Relaxed structures from a DFT study of Mo on Ru's site at the coherent twin boundary on (111) in Ru (Fm-3m)

They can include metastable forms and reference structures, such as a clean host or a free molecule. Learned potentials proposed many of the starting structures, and made any amorphous part.

A guest at one site (MoRu191), relaxed in r2SCAN:
192
Lattice="8.0305 -4.6364 0 0 9.2729 0 0 0 34.8831" pbc="T T T"
Ru 4.015 -2.318 0.041
Ru 6.687 -2.31 0.041
Mo 0 0 0.041
Ru 2.687 0 0.041
Ru 5.354 0 0.041
Ru 1.343 2.327 0.041
Ru 4.015 2.318 0.041
Ru 6.687 2.31 0.041
Ru 0 4.636 0.041
Ru 2.677 4.636 0.041
Ru 5.344 4.636 0.041
Ru 1.343 6.946 0.041
Ru 5.359 -3.094 2.231
Ru 1.344 -0.776 2.245
Ru 4.015 -0.775 2.235
Ru 6.695 -0.772 2.235
Ru 2.672 1.543 2.231
Ru 5.352 1.547 2.235
Ru 0 1.552 2.245
Ru 1.336 3.865 2.235
Ru 4.016 3.861 2.235
Ru 6.687 3.861 2.245
Ru 0 6.188 2.231
Ru 2.679 6.184 2.235
Ru 6.694 -3.865 4.405
Ru 2.682 -1.549 4.406
Ru 5.355 -1.545 4.402
Ru 1.336 0.772 4.405
Ru 4.015 0.772 4.402
Ru 6.691 0.773 4.402
Ru 0 3.097 4.406
Ru 2.676 3.092 4.402
Ru 5.348 3.088 4.406
Ru 1.339 5.41 4.402
Ru 4.015 5.408 4.402
Ru 0 7.73 4.405
Ru 4.013 -2.317 6.624
Ru 6.691 -2.318 6.63
Ru 0 0 6.629
Ru 2.678 0 6.63
Ru 5.354 0 6.625
Ru 1.339 2.319 6.63
Ru 4.018 2.32 6.624
Ru 6.692 2.317 6.63
Ru 0 4.634 6.624
Ru 2.677 4.636 6.625
Ru 5.353 4.637 6.63
Ru 1.339 6.954 6.63
Ru 5.354 -3.091 8.767
Ru 1.339 -0.773 8.766
Ru 4.016 -0.773 8.764
Ru 6.692 -0.772 8.764
Ru 0 1.546 8.766
Ru 2.677 1.545 8.767
Ru 5.353 1.545 8.764
Ru 1.339 3.864 8.764
Ru 4.015 3.864 8.764
Ru 6.692 3.864 8.766
Ru 0 6.182 8.767
Ru 2.677 6.182 8.764
Ru 4.015 -2.318 10.901
Ru 6.692 -2.318 10.902
Ru 0 0 10.903
Ru 2.677 0 10.902
Ru 5.354 0 10.901
Ru 1.339 2.318 10.902
Ru 4.016 2.318 10.901
Ru 6.692 2.318 10.902
Ru 0 4.636 10.901
Ru 2.677 4.636 10.901
Ru 5.354 4.637 10.902
Ru 1.338 6.955 10.902
Ru 6.692 -3.864 13.127
Ru 2.677 -1.545 13.128
Ru 5.353 -1.545 13.127
Ru 1.338 0.773 13.127
Ru 4.016 0.773 13.127
Ru 6.692 0.772 13.127
Ru 0 3.091 13.128
Ru 2.677 3.091 13.127
Ru 5.354 3.091 13.128
Ru 1.338 5.409 13.127
Ru 4.015 5.409 13.127
Ru 0 7.728 13.127
Ru 5.354 -3.091 15.292
Ru 1.338 -0.773 15.292
Ru 4.015 -0.773 15.292
Ru 6.692 -0.773 15.292
Ru 0 1.546 15.292
Ru 2.677 1.546 15.292
Ru 5.354 1.546 15.292
Ru 1.338 3.864 15.292
Ru 4.015 3.864 15.292
Ru 6.692 3.864 15.292
Ru 0 6.182 15.292
Ru 2.677 6.182 15.292
Ru 4.015 -2.318 17.482
Ru 6.692 -2.318 17.482
Ru 0 0 17.482
Ru 2.677 0 17.482
Ru 5.354 0 17.482
Ru 1.338 2.318 17.482
Ru 4.015 2.318 17.482
Ru 6.692 2.318 17.482
Ru 0 4.636 17.482
Ru 2.677 4.636 17.482
Ru 5.354 4.636 17.482
Ru 1.338 6.955 17.482
Ru 6.692 -3.864 19.672
Ru 2.677 -1.546 19.673
Ru 5.354 -1.546 19.673
Ru 1.338 0.773 19.672
Ru 4.015 0.773 19.673
Ru 6.692 0.773 19.673
Ru 0 3.091 19.673
Ru 2.677 3.091 19.673
Ru 5.354 3.091 19.673
Ru 1.338 5.409 19.673
Ru 4.015 5.409 19.673
Ru 0 7.727 19.672
Ru 5.354 -3.091 21.837
Ru 1.338 -0.773 21.838
Ru 4.016 -0.773 21.838
Ru 6.692 -0.772 21.838
Ru 0 1.545 21.838
Ru 2.677 1.545 21.837
Ru 5.353 1.545 21.838
Ru 1.338 3.864 21.838
Ru 4.015 3.863 21.838
Ru 6.692 3.864 21.838
Ru 0 6.182 21.837
Ru 2.677 6.182 21.838
Ru 4.016 -2.318 24.063
Ru 6.692 -2.318 24.063
Ru 0 0 24.062
Ru 2.677 0 24.063
Ru 5.354 0 24.064
Ru 1.338 2.318 24.063
Ru 4.015 2.318 24.063
Ru 6.692 2.318 24.063
Ru 0 4.637 24.063
Ru 2.677 4.636 24.064
Ru 5.354 4.636 24.063
Ru 1.339 6.955 24.063
Ru 6.692 -3.864 26.199
Ru 2.677 -1.545 26.198
Ru 5.353 -1.545 26.201
Ru 1.339 0.773 26.199
Ru 4.016 0.773 26.201
Ru 6.692 0.772 26.201
Ru 0 3.091 26.198
Ru 2.677 3.091 26.201
Ru 5.354 3.091 26.198
Ru 1.339 5.409 26.201
Ru 4.015 5.409 26.201
Ru 0 7.727 26.199
Ru 4.018 -2.32 28.341
Ru 6.692 -2.317 28.335
Ru 0 0 28.336
Ru 2.678 0 28.335
Ru 5.354 0 28.34
Ru 1.339 2.319 28.335
Ru 4.013 2.317 28.341
Ru 6.691 2.318 28.335
Ru 0 4.639 28.341
Ru 2.677 4.636 28.34
Ru 5.353 4.636 28.335
Ru 1.339 6.954 28.335
Ru 5.348 -3.088 30.558
Ru 1.336 -0.772 30.559
Ru 4.015 -0.772 30.563
Ru 6.691 -0.773 30.563
Ru 0 1.543 30.559
Ru 2.682 1.549 30.558
Ru 5.355 1.545 30.563
Ru 1.339 3.863 30.563
Ru 4.015 3.865 30.563
Ru 6.694 3.865 30.559
Ru 0 6.175 30.558
Ru 2.676 6.181 30.563
Ru 6.687 -3.861 32.719
Ru 2.672 -1.543 32.734
Ru 5.352 -1.547 32.73
Ru 1.344 0.776 32.719
Ru 4.015 0.775 32.73
Ru 6.695 0.772 32.73
Ru 0 3.085 32.734
Ru 2.679 3.089 32.73
Ru 5.359 3.094 32.734
Ru 1.336 5.408 32.73
Ru 4.016 5.412 32.73
Ru 0 7.721 32.719
